Relaxed structures from a DFT study of these cases:
- the reaction Sn(acac)3* + Hacac(g) → Sn(acac)4* + H* (on O) at a top Sn atom (originally bonded to 5 O) on bare rutile SnO2(110)
- the reaction Sn(acac)4* + 4 H* (on O) → Sn vacancy holding 4 H + Sn(acac)4(g) at a top Sn atom (originally bonded to 5 O) on bare rutile SnO2(110)
- the reaction Sn* + 4 Hacac(g) → Sn vacancy holding 4 H + Sn(acac)4(g) at a top Sn atom (originally bonded to 5 O) on bare rutile SnO2(110)
- the etch reaction SnO2(s) + 4 Hacac(g) → Sn(acac)4(g) + 2 H2O(g) of bulk SnO2 (P42/mnm)
- a top Sn atom (originally bonded to 5 O) carrying 3 acac (the surface has 3 H on its O atoms) on bare rutile SnO2(110)
- a top Sn atom (originally bonded to 5 O) carrying 4 acac (the surface has 4 H on its O atoms) on bare rutile SnO2(110)

They can include metastable forms and reference structures, such as a clean host or a free molecule. Learned potentials proposed many of the starting structures, and made any amorphous part.

A slab (C20H32O104Sn48), relaxed in r2SCAN+rVV10 with the first 72 atoms held:
204
Lattice="11.7086 0 0 4.0184 10.9974 0 0 0 32.5" pbc="T T F"
O 7.163 0.916 6
O 9.784 2.749 6
O 12.405 4.582 6
O 3.318 6.415 6
O 5.939 8.248 6
O 8.56 10.081 6
Sn 5.852 0 7.164
Sn 8.473 1.833 7.164
Sn 11.095 3.666 7.164
Sn 13.716 5.498 7.164
Sn 4.628 7.331 7.164
Sn 7.25 9.164 7.164
O 9.682 0.104 7.285
O 4.644 1.728 7.286
O 12.303 1.937 7.285
O 7.265 3.561 7.286
O 3.216 3.77 7.285
O 9.886 5.394 7.286
O 5.837 5.603 7.285
O 12.507 7.226 7.286
O 8.458 7.436 7.285
O 3.42 9.059 7.286
O 11.079 9.269 7.285
O 6.041 10.892 7.286
Sn 11.706 0 7.57
Sn 2.619 1.833 7.57
Sn 5.24 3.666 7.57
Sn 7.861 5.498 7.57
Sn 10.482 7.331 7.57
Sn 13.104 9.164 7.57
O 7.163 0.916 8.616
O 9.784 2.749 8.616
O 12.405 4.582 8.616
O 3.318 6.415 8.616
O 5.939 8.248 8.616
O 8.56 10.08 8.616
O 11.706 0 9.556
O 2.619 1.833 9.556
O 5.24 3.666 9.556
O 7.861 5.499 9.556
O 10.482 7.332 9.556
O 13.103 9.165 9.556
Sn 7.163 0.916 10.634
Sn 9.784 2.749 10.634
Sn 12.405 4.582 10.634
Sn 3.317 6.415 10.634
Sn 5.939 8.248 10.634
Sn 8.56 10.081 10.634
O 9.226 0.756 10.745
O 5.099 1.077 10.744
O 11.847 2.589 10.745
O 7.72 2.91 10.744
O 2.76 4.421 10.745
O 10.341 4.743 10.744
O 5.381 6.254 10.745
O 12.962 6.576 10.744
O 8.002 8.087 10.745
O 3.875 8.409 10.744
O 10.623 9.92 10.745
O 6.496 10.242 10.744
Sn 1.308 0.916 10.898
Sn 3.929 2.749 10.898
Sn 6.551 4.582 10.898
Sn 9.172 6.415 10.898
Sn 11.793 8.248 10.898
Sn 14.414 10.081 10.898
O 11.706 0 12.166
O 2.619 1.833 12.166
O 5.24 3.666 12.166
O 7.861 5.498 12.166
O 10.482 7.331 12.166
O 13.104 9.164 12.166
O 7.137 0.918 12.746
O 9.765 2.736 12.708
O 12.426 4.56 12.731
O 3.304 6.41 12.724
O 5.947 8.278 12.724
O 8.56 10.12 12.752
Sn 8.455 1.818 14.02
Sn 11.077 3.655 13.974
Sn 13.703 5.504 14.029
Sn 4.633 7.338 13.969
Sn 7.268 9.185 14.032
Sn 5.848 0.008 14.09
O 9.647 0.142 14.143
O 9.924 5.347 14.125
O 5.798 5.664 14.11
O 12.538 7.167 14.136
O 8.421 7.503 14.108
O 3.454 9.002 14.139
O 11.042 9.326 14.128
O 4.672 1.704 14.199
Sn 2.614 1.843 14.24
O 12.268 1.978 14.156
O 7.302 3.519 14.161
Sn 5.249 3.684 14.24
O 3.173 3.833 14.187
Sn 7.866 5.513 14.221
Sn 10.472 7.345 14.237
Sn 13.094 9.159 14.215
O 6.072 10.852 14.187
Sn 15.718 10.99 14.232
O 9.819 2.695 15.282
O 12.378 4.533 15.348
O 3.342 6.413 15.325
O 5.936 8.235 15.325
O 7.186 0.917 15.393
O 8.545 10.086 15.41
H 11.883 4.872 16.131
O 7.836 5.613 16.218
O 10.484 7.38 16.243
O 13.089 9.111 16.225
O 2.598 1.881 16.288
O 5.278 3.773 16.285
O 4.005 10.92 16.276
Sn 9.905 2.819 17.274
Sn 3.402 6.335 17.308
Sn 5.985 8.246 17.31
O 5.118 1.125 17.439
O 10.396 4.72 17.352
Sn 7.204 0.945 17.453
O 7.834 2.906 17.481
O 10.599 9.996 17.546
Sn 8.552 10.144 17.48
O 6.464 10.233 17.531
O 9.25 0.804 17.586
Sn 1.276 0.948 17.583
Sn 3.944 2.818 17.584
Sn 6.688 4.622 17.617
O 13.091 6.597 17.563
O 7.985 8.155 17.606
O 3.933 8.325 17.592
Sn 14.349 10.023 17.575
O 5.433 6.307 17.674
Sn 9.26 6.359 17.66
Sn 11.756 8.268 17.662
O 11.72 2.411 17.863
O 2.98 4.527 17.875
H 12.728 5.774 17.936
O 2.691 1.793 18.901
O 5.414 3.569 18.919
O 7.929 5.491 18.884
O 10.543 7.286 18.879
O 13.107 9.151 18.856
O 4.077 10.774 18.896
H 5.867 2.835 19.379
O 6.894 1.231 19.547
O 8.529 10.327 19.583
H 11.501 0.309 19.658
H 9.835 2.83 19.982
H 9.477 0.874 20.136
H 13.893 6.981 20.134
H 9.885 4.598 20.201
H 11.917 5.648 20.235
H 3.788 6.146 20.249
C 12.481 4.749 20.461
H 10.563 9.134 20.508
C 8.451 9.454 20.503
H 12.676 10.395 20.508
C 10.263 3.647 20.566
C 11.754 3.562 20.571
C 7.443 1.124 20.699
C 2.14 4.879 20.678
C 2.778 6.231 20.661
H 4.097 8.96 20.659
C 8.759 0.44 20.833
O 12.242 2.385 20.756
Sn 2.579 1.888 20.916
O 5.88 10.967 20.872
O 2.944 3.924 20.985
C 7.206 8.979 20.981
O 4.633 1.767 21.055
C 6.032 9.701 21.085
C 9.703 8.99 21.155
H 7.212 8.001 21.446
H 9.635 7.944 21.452
C 4.775 9.006 21.517
H 9.902 3.491 21.59
H 2.896 6.57 21.696
C 6.829 1.66 21.836
H 9.142 0.492 21.85
H 4.971 7.992 21.862
C 5.495 2.061 21.966
H 9.798 9.6 22.064
H 4.278 9.58 22.3
H 7.443 1.752 22.722
H 11.32 1.499 22.902
O 2.27 1.88 22.923
H 4.543 3.718 22.86
C 5.089 2.826 23.177
O 8.263 10.869 23.396
C 1.545 1.059 23.65
H 4.407 2.219 23.77
H 5.956 3.11 23.77
C 11.836 1.496 23.867
C 7.355 10.338 24.032
H 11.823 2.525 24.233
C 6.034 10.902 24.209
H 6.865 8.259 24.284
H 8.592 8.647 24.492
H 11.304 0.851 24.564
C 7.577 8.987 24.683
H 5.34 10.337 24.821
H 7.402 9.046 25.76

A slab (C20H32O104Sn48), relaxed in r2SCAN+rVV10 with the first 72 atoms held:
204
Lattice="11.7086 0 0 4.0184 10.9974 0 0 0 32.5" pbc="T T F"
O 7.163 0.916 6
O 9.784 2.749 6
O 12.405 4.582 6
O 3.318 6.415 6
O 5.939 8.248 6
O 8.56 10.081 6
Sn 5.852 0 7.164
Sn 8.473 1.833 7.164
Sn 11.095 3.666 7.164
Sn 13.716 5.498 7.164
Sn 4.628 7.331 7.164
Sn 7.25 9.164 7.164
O 9.682 0.104 7.285
O 4.644 1.728 7.286
O 12.303 1.937 7.285
O 7.265 3.561 7.286
O 3.216 3.77 7.285
O 9.886 5.394 7.286
O 5.837 5.603 7.285
O 12.507 7.226 7.286
O 8.458 7.436 7.285
O 3.42 9.059 7.286
O 11.079 9.269 7.285
O 6.041 10.892 7.286
Sn 11.706 0 7.57
Sn 2.619 1.833 7.57
Sn 5.24 3.666 7.57
Sn 7.861 5.498 7.57
Sn 10.482 7.331 7.57
Sn 13.104 9.164 7.57
O 7.163 0.916 8.616
O 9.784 2.749 8.616
O 12.405 4.582 8.616
O 3.318 6.415 8.616
O 5.939 8.248 8.616
O 8.56 10.08 8.616
O 11.706 0 9.556
O 2.619 1.833 9.556
O 5.24 3.666 9.556
O 7.861 5.499 9.556
O 10.482 7.332 9.556
O 13.103 9.165 9.556
Sn 7.163 0.916 10.634
Sn 9.784 2.749 10.634
Sn 12.405 4.582 10.634
Sn 3.317 6.415 10.634
Sn 5.939 8.248 10.634
Sn 8.56 10.081 10.634
O 9.226 0.756 10.745
O 5.099 1.077 10.744
O 11.847 2.589 10.745
O 7.72 2.91 10.744
O 2.76 4.421 10.745
O 10.341 4.743 10.744
O 5.381 6.254 10.745
O 12.962 6.576 10.744
O 8.002 8.087 10.745
O 3.875 8.409 10.744
O 10.623 9.92 10.745
O 6.496 10.242 10.744
Sn 1.308 0.916 10.898
Sn 3.929 2.749 10.898
Sn 6.551 4.582 10.898
Sn 9.172 6.415 10.898
Sn 11.793 8.248 10.898
Sn 14.414 10.081 10.898
O 11.706 0 12.166
O 2.619 1.833 12.166
O 5.24 3.666 12.166
O 7.861 5.498 12.166
O 10.482 7.331 12.166
O 13.104 9.164 12.166
O 7.142 0.911 12.745
O 9.777 2.731 12.71
O 12.415 4.569 12.736
O 3.312 6.403 12.719
O 5.949 8.274 12.722
O 8.561 10.117 12.751
Sn 8.457 1.821 14.018
Sn 11.079 3.655 13.99
Sn 2.01 5.491 14.02
Sn 4.634 7.336 13.967
Sn 7.269 9.179 14.028
Sn 5.854 0.002 14.088
O 9.643 0.143 14.146
O 7.303 3.521 14.147
O 9.929 5.344 14.126
O 5.8 5.665 14.117
O 12.542 7.153 14.141
O 8.424 7.499 14.115
O 3.45 8.998 14.126
O 11.041 9.316 14.138
O 4.684 1.696 14.182
Sn 2.628 1.827 14.22
O 12.271 1.976 14.173
Sn 5.257 3.679 14.237
O 3.188 3.823 14.18
Sn 7.87 5.512 14.227
Sn 13.094 9.152 14.219
O 6.068 10.845 14.178
Sn 15.712 10.986 14.228
Sn 10.479 7.33 14.256
O 9.782 2.743 15.287
O 3.331 6.43 15.323
O 5.924 8.244 15.322
O 7.182 0.923 15.392
O 12.386 4.568 15.357
O 8.535 10.092 15.407
H 12.604 4.03 16.146
O 7.845 5.604 16.228
O 13.079 9.122 16.231
O 2.627 1.869 16.254
O 5.285 3.762 16.278
O 10.459 7.37 16.267
O 3.99 10.886 16.265
Sn 9.886 2.843 17.282
Sn 3.357 6.352 17.307
Sn 5.956 8.251 17.304
O 5.102 1.13 17.445
Sn 1.256 0.969 17.522
Sn 7.192 0.962 17.452
O 11.827 2.556 17.477
O 7.798 2.918 17.5
O 10.581 10.016 17.537
O 6.435 10.242 17.542
Sn 8.533 10.153 17.471
O 9.25 0.839 17.572
Sn 3.936 2.821 17.562
Sn 6.664 4.636 17.617
O 10.29 4.708 17.634
O 5.385 6.309 17.628
O 13.065 6.632 17.622
O 7.951 8.174 17.605
Sn 14.33 10.041 17.589
H 12.626 5.769 17.735
Sn 9.214 6.383 17.717
O 3.911 8.342 17.659
Sn 11.727 8.285 17.668
O 2.908 4.508 17.751
O 11.639 0.041 18.857
O 2.655 1.8 18.866
O 5.356 3.598 18.92
O 7.805 5.585 18.912
O 10.485 7.364 18.906
O 13.076 9.184 18.861
H 5.805 2.871 19.394
O 6.874 1.227 19.547
O 8.485 10.326 19.578
H 4.352 10.801 19.712
H 9.79 2.82 20.038
H 13.889 6.944 20.129
H 9.472 0.838 20.154
H 11.901 5.634 20.203
H 3.774 6.079 20.2
H 9.843 4.585 20.269
C 12.455 4.734 20.445
H 10.601 9.281 20.495
C 8.481 9.509 20.545
C 10.232 3.632 20.618
C 11.722 3.554 20.579
C 2.776 6.184 20.638
H 4.173 8.739 20.636
H 12.638 10.401 20.587
C 7.416 1.133 20.702
O 12.212 2.375 20.749
C 2.113 4.844 20.665
O 5.801 10.873 20.727
C 8.733 0.458 20.861
Sn 2.529 1.843 20.87
O 4.583 1.717 21.04
O 2.902 3.877 20.987
C 7.268 9.016 21.096
C 6.043 9.641 21.091
C 9.767 9.103 21.167
H 9.749 8.053 21.457
C 4.815 8.892 21.513
H 7.332 8.078 21.633
H 9.908 3.459 21.651
H 2.932 6.514 21.671
C 6.779 1.668 21.832
H 9.107 0.545 21.879
H 5.058 7.915 21.926
C 5.436 2.032 21.956
H 9.862 9.707 22.079
H 4.24 9.474 22.236
H 11.368 1.11 22.636
H 7.384 1.778 22.722
O 2.304 1.654 22.874
H 4.354 3.594 22.894
C 5.009 2.77 23.179
C 1.549 0.829 23.567
C 11.802 1.179 23.638
O 8.348 10.772 23.59
H 5.872 3.15 23.721
H 4.435 2.095 23.812
H 11.693 2.22 23.952
C 7.416 10.23 24.177
C 6.057 10.732 24.222
H 11.255 0.532 24.321
H 6.998 8.141 24.491
H 8.684 8.621 24.816
H 5.347 10.158 24.807
C 7.642 8.921 24.907
H 7.376 9.019 25.963

A slab (C20H32O104Sn48), relaxed in r2SCAN+rVV10 with the first 72 atoms held:
204
Lattice="11.7086 0 0 4.0184 10.9974 0 0 0 32.5" pbc="T T F"
O 7.163 0.916 6
O 9.784 2.749 6
O 12.405 4.582 6
O 3.318 6.415 6
O 5.939 8.248 6
O 8.56 10.081 6
Sn 5.852 0 7.164
Sn 8.473 1.833 7.164
Sn 11.095 3.666 7.164
Sn 13.716 5.498 7.164
Sn 4.628 7.331 7.164
Sn 7.25 9.164 7.164
O 9.682 0.104 7.285
O 4.644 1.728 7.286
O 12.303 1.937 7.285
O 7.265 3.561 7.286
O 3.216 3.77 7.285
O 9.886 5.394 7.286
O 5.837 5.603 7.285
O 12.507 7.226 7.286
O 8.458 7.436 7.285
O 3.42 9.059 7.286
O 11.079 9.269 7.285
O 6.041 10.892 7.286
Sn 11.706 0 7.57
Sn 2.619 1.833 7.57
Sn 5.24 3.666 7.57
Sn 7.861 5.498 7.57
Sn 10.482 7.331 7.57
Sn 13.104 9.164 7.57
O 7.163 0.916 8.616
O 9.784 2.749 8.616
O 12.405 4.582 8.616
O 3.318 6.415 8.616
O 5.939 8.248 8.616
O 8.56 10.08 8.616
O 11.706 0 9.556
O 2.619 1.833 9.556
O 5.24 3.666 9.556
O 7.861 5.499 9.556
O 10.482 7.332 9.556
O 13.103 9.165 9.556
Sn 7.163 0.916 10.634
Sn 9.784 2.749 10.634
Sn 12.405 4.582 10.634
Sn 3.317 6.415 10.634
Sn 5.939 8.248 10.634
Sn 8.56 10.081 10.634
O 9.226 0.756 10.745
O 5.099 1.077 10.744
O 11.847 2.589 10.745
O 7.72 2.91 10.744
O 2.76 4.421 10.745
O 10.341 4.743 10.744
O 5.381 6.254 10.745
O 12.962 6.576 10.744
O 8.002 8.087 10.745
O 3.875 8.409 10.744
O 10.623 9.92 10.745
O 6.496 10.242 10.744
Sn 1.308 0.916 10.898
Sn 3.929 2.749 10.898
Sn 6.551 4.582 10.898
Sn 9.172 6.415 10.898
Sn 11.793 8.248 10.898
Sn 14.414 10.081 10.898
O 11.706 0 12.166
O 2.619 1.833 12.166
O 5.24 3.666 12.166
O 7.861 5.498 12.166
O 10.482 7.331 12.166
O 13.104 9.164 12.166
O 7.142 0.911 12.745
O 9.777 2.73 12.71
O 12.415 4.569 12.736
O 3.312 6.402 12.719
O 5.949 8.273 12.722
O 8.562 10.117 12.751
Sn 8.457 1.821 14.017
Sn 11.079 3.654 13.99
Sn 2.01 5.49 14.02
Sn 4.633 7.335 13.966
Sn 7.27 9.179 14.027
Sn 5.855 0.001 14.088
O 9.644 0.142 14.146
O 7.303 3.52 14.147
O 9.929 5.343 14.126
O 5.8 5.664 14.118
O 12.542 7.152 14.14
O 8.424 7.499 14.115
O 3.451 8.997 14.125
O 11.042 9.315 14.139
O 4.684 1.696 14.181
Sn 2.628 1.827 14.22
O 12.272 1.975 14.173
Sn 5.257 3.679 14.237
O 3.188 3.822 14.18
Sn 7.87 5.511 14.227
Sn 13.094 9.151 14.219
O 6.068 10.844 14.177
Sn 15.712 10.985 14.228
Sn 10.479 7.329 14.256
O 9.781 2.743 15.287
O 3.331 6.429 15.323
O 5.923 8.244 15.321
O 7.182 0.923 15.391
O 12.386 4.568 15.358
O 8.534 10.092 15.407
H 12.605 4.027 16.146
O 7.845 5.602 16.228
O 13.08 9.12 16.23
O 2.628 1.867 16.255
O 5.285 3.76 16.279
O 10.46 7.368 16.267
O 3.992 10.884 16.266
Sn 9.887 2.844 17.282
Sn 3.357 6.35 17.308
Sn 5.956 8.249 17.302
O 5.103 1.129 17.446
Sn 1.257 0.967 17.523
Sn 7.193 0.96 17.451
O 11.827 2.554 17.477
O 7.798 2.916 17.503
O 10.581 10.015 17.532
O 6.434 10.24 17.545
Sn 8.533 10.152 17.471
O 9.251 0.839 17.568
Sn 3.937 2.819 17.563
Sn 6.664 4.635 17.617
O 10.291 4.708 17.636
O 5.385 6.308 17.627
O 13.065 6.631 17.624
O 7.951 8.173 17.603
Sn 14.331 10.04 17.589
H 12.625 5.768 17.732
Sn 9.215 6.383 17.716
O 3.912 8.34 17.659
Sn 11.727 8.284 17.669
O 2.909 4.506 17.752
O 11.637 0.04 18.859
O 2.657 1.797 18.867
O 5.357 3.596 18.921
O 7.805 5.584 18.912
O 10.483 7.366 18.906
O 13.075 9.186 18.862
H 5.805 2.87 19.395
O 6.877 1.221 19.549
O 8.489 10.328 19.576
H 4.354 10.786 19.707
H 9.802 2.78 20.023
H 9.461 0.792 20.123
H 13.874 6.93 20.128
H 9.836 4.548 20.249
H 11.891 5.612 20.195
H 3.763 6.074 20.212
C 12.448 4.715 20.443
H 10.616 9.295 20.479
C 8.497 9.516 20.547
C 11.722 3.532 20.576
C 10.23 3.599 20.604
C 2.761 6.175 20.644
H 4.19 8.733 20.638
C 7.421 1.137 20.703
C 2.105 4.832 20.668
H 12.624 10.39 20.658
O 5.809 10.859 20.726
O 12.217 2.357 20.756
C 8.737 0.46 20.867
Sn 2.534 1.832 20.873
O 4.589 1.715 21.04
O 2.896 3.869 20.994
C 7.291 9.017 21.106
C 6.06 9.631 21.094
C 9.79 9.123 21.162
H 9.78 8.078 21.47
C 4.837 8.872 21.513
H 9.899 3.426 21.635
H 7.362 8.08 21.642
H 2.907 6.509 21.676
C 6.786 1.678 21.83
H 9.135 0.598 21.871
H 5.086 7.889 21.907
C 5.441 2.038 21.954
H 9.893 9.742 22.064
H 4.266 9.438 22.251
H 11.394 1.053 22.624
H 7.391 1.795 22.719
O 2.32 1.629 22.876
H 4.351 3.596 22.889
C 5.012 2.778 23.175
C 1.571 0.798 23.567
C 11.82 1.129 23.628
O 8.383 10.774 23.608
H 5.873 3.165 23.715
H 4.444 2.1 23.81
H 11.694 2.169 23.94
C 7.455 10.224 24.193
C 6.089 10.71 24.229
H 11.277 0.475 24.308
H 7.058 8.132 24.519
H 8.738 8.633 24.845
H 5.384 10.13 24.813
C 7.693 8.921 24.931
H 7.423 9.024 25.985

A slab (C20H32O104Sn48), relaxed in r2SCAN+rVV10 with the first 72 atoms held:
204
Lattice="11.7086 0 0 4.0184 10.9974 0 0 0 32.5" pbc="T T F"
O 7.163 0.916 6
O 9.784 2.749 6
O 12.405 4.582 6
O 3.318 6.415 6
O 5.939 8.248 6
O 8.56 10.081 6
Sn 5.852 0 7.164
Sn 8.473 1.833 7.164
Sn 11.095 3.666 7.164
Sn 13.716 5.498 7.164
Sn 4.628 7.331 7.164
Sn 7.25 9.164 7.164
O 9.682 0.104 7.285
O 4.644 1.728 7.286
O 12.303 1.937 7.285
O 7.265 3.561 7.286
O 3.216 3.77 7.285
O 9.886 5.394 7.286
O 5.837 5.603 7.285
O 12.507 7.226 7.286
O 8.458 7.436 7.285
O 3.42 9.059 7.286
O 11.079 9.269 7.285
O 6.041 10.892 7.286
Sn 11.706 0 7.57
Sn 2.619 1.833 7.57
Sn 5.24 3.666 7.57
Sn 7.861 5.498 7.57
Sn 10.482 7.331 7.57
Sn 13.104 9.164 7.57
O 7.163 0.916 8.616
O 9.784 2.749 8.616
O 12.405 4.582 8.616
O 3.318 6.415 8.616
O 5.939 8.248 8.616
O 8.56 10.08 8.616
O 11.706 0 9.556
O 2.619 1.833 9.556
O 5.24 3.666 9.556
O 7.861 5.499 9.556
O 10.482 7.332 9.556
O 13.103 9.165 9.556
Sn 7.163 0.916 10.634
Sn 9.784 2.749 10.634
Sn 12.405 4.582 10.634
Sn 3.317 6.415 10.634
Sn 5.939 8.248 10.634
Sn 8.56 10.081 10.634
O 9.226 0.756 10.745
O 5.099 1.077 10.744
O 11.847 2.589 10.745
O 7.72 2.91 10.744
O 2.76 4.421 10.745
O 10.341 4.743 10.744
O 5.381 6.254 10.745
O 12.962 6.576 10.744
O 8.002 8.087 10.745
O 3.875 8.409 10.744
O 10.623 9.92 10.745
O 6.496 10.242 10.744
Sn 1.308 0.916 10.898
Sn 3.929 2.749 10.898
Sn 6.551 4.582 10.898
Sn 9.172 6.415 10.898
Sn 11.793 8.248 10.898
Sn 14.414 10.081 10.898
O 11.706 0 12.166
O 2.619 1.833 12.166
O 5.24 3.666 12.166
O 7.861 5.498 12.166
O 10.482 7.331 12.166
O 13.104 9.164 12.166
O 7.135 0.919 12.745
O 9.764 2.737 12.708
O 12.425 4.562 12.731
O 3.302 6.411 12.722
O 5.946 8.28 12.722
O 8.559 10.121 12.75
Sn 8.456 1.819 14.02
Sn 11.075 3.658 13.973
Sn 13.702 5.504 14.029
Sn 4.632 7.339 13.966
Sn 7.267 9.187 14.03
Sn 5.846 0.009 14.088
O 9.646 0.142 14.142
O 9.923 5.348 14.127
O 5.798 5.665 14.106
O 12.536 7.167 14.137
O 8.421 7.504 14.105
O 3.454 9.004 14.145
O 11.041 9.327 14.127
O 4.669 1.704 14.203
Sn 2.61 1.843 14.242
O 12.267 1.981 14.151
O 7.304 3.52 14.162
Sn 5.249 3.684 14.238
O 3.172 3.833 14.187
Sn 7.865 5.516 14.221
Sn 10.47 7.346 14.239
Sn 13.093 9.159 14.216
O 6.071 10.853 14.187
Sn 15.716 10.993 14.234
O 9.824 2.693 15.284
O 3.341 6.415 15.321
O 5.938 8.233 15.32
O 7.182 0.917 15.388
O 12.378 4.533 15.35
O 8.546 10.082 15.409
H 11.886 4.877 16.133
O 7.837 5.621 16.218
O 10.483 7.38 16.248
O 13.084 9.109 16.226
O 2.579 1.889 16.292
O 5.281 3.776 16.279
O 4 10.941 16.28
Sn 9.904 2.807 17.276
Sn 3.402 6.339 17.304
Sn 5.982 8.251 17.303
Sn 7.197 0.947 17.445
O 5.109 1.129 17.42
O 10.393 4.711 17.357
O 7.835 2.906 17.479
Sn 8.546 10.147 17.481
O 6.458 10.24 17.508
O 9.242 0.798 17.557
Sn 1.272 0.953 17.604
Sn 3.94 2.823 17.572
Sn 6.69 4.624 17.613
O 13.094 6.607 17.577
O 7.977 8.16 17.627
O 3.93 8.327 17.569
O 10.59 9.998 17.56
Sn 14.349 10.024 17.571
O 5.434 6.31 17.672
Sn 9.262 6.359 17.667
Sn 11.754 8.274 17.669
O 11.693 2.389 17.943
O 2.975 4.53 17.854
H 12.736 5.79 17.966
O 2.689 1.823 18.908
O 5.411 3.57 18.909
O 7.936 5.478 18.884
O 10.543 7.289 18.884
O 13.104 9.168 18.86
O 4.088 10.74 18.902
H 5.86 2.833 19.368
O 6.875 1.214 19.529
O 8.395 10.386 19.569
H 11.504 0.257 19.672
H 9.971 4.183 19.781
H 9.528 1.172 20.075
H 14.11 7.078 20.109
H 3.978 6.178 20.162
H 12.083 5.842 20.351
H 10.537 9.305 20.395
H 12.853 10.593 20.368
C 12.623 4.92 20.537
C 2.99 6.308 20.614
C 8.422 9.586 20.557
C 8.857 0.627 20.745
C 7.485 1.203 20.657
C 11.849 3.767 20.708
C 2.292 4.986 20.673
O 12.299 2.572 20.849
C 10.367 3.935 20.772
O 1.812 0.09 20.916
Sn 2.614 1.983 20.923
O 3.069 3.996 20.948
H 4.115 9.039 20.933
O 4.671 1.783 21.072
C 9.729 9.132 21.1
H 9.885 3.04 21.154
C 7.231 9.17 21.197
C 6.033 9.856 21.261
H 10.106 4.793 21.393
H 9.702 8.077 21.372
H 3.166 6.651 21.638
H 9.246 0.658 21.761
C 6.889 1.743 21.798
H 7.294 8.256 21.774
C 4.803 9.17 21.774
C 5.548 2.126 21.948
H 9.886 9.717 22.017
H 5.029 8.193 22.198
H 4.302 9.793 22.516
H 7.525 1.884 22.66
H 4.531 3.755 22.844
H 11.464 1.5 22.902
O 2.42 1.948 22.946
C 5.174 2.928 23.148
H 6.061 3.308 23.65
O 8.437 10.968 23.574
C 1.69 1.166 23.708
H 4.598 2.296 23.823
C 11.967 1.579 23.87
H 11.92 2.632 24.16
C 7.517 10.484 24.228
C 2.172 0.059 24.35
H 11.441 0.973 24.606
H 7.009 8.427 24.609
H 8.737 8.819 24.811
C 7.721 9.176 24.967
H 5.494 10.526 24.989
H 7.535 9.304 26.036
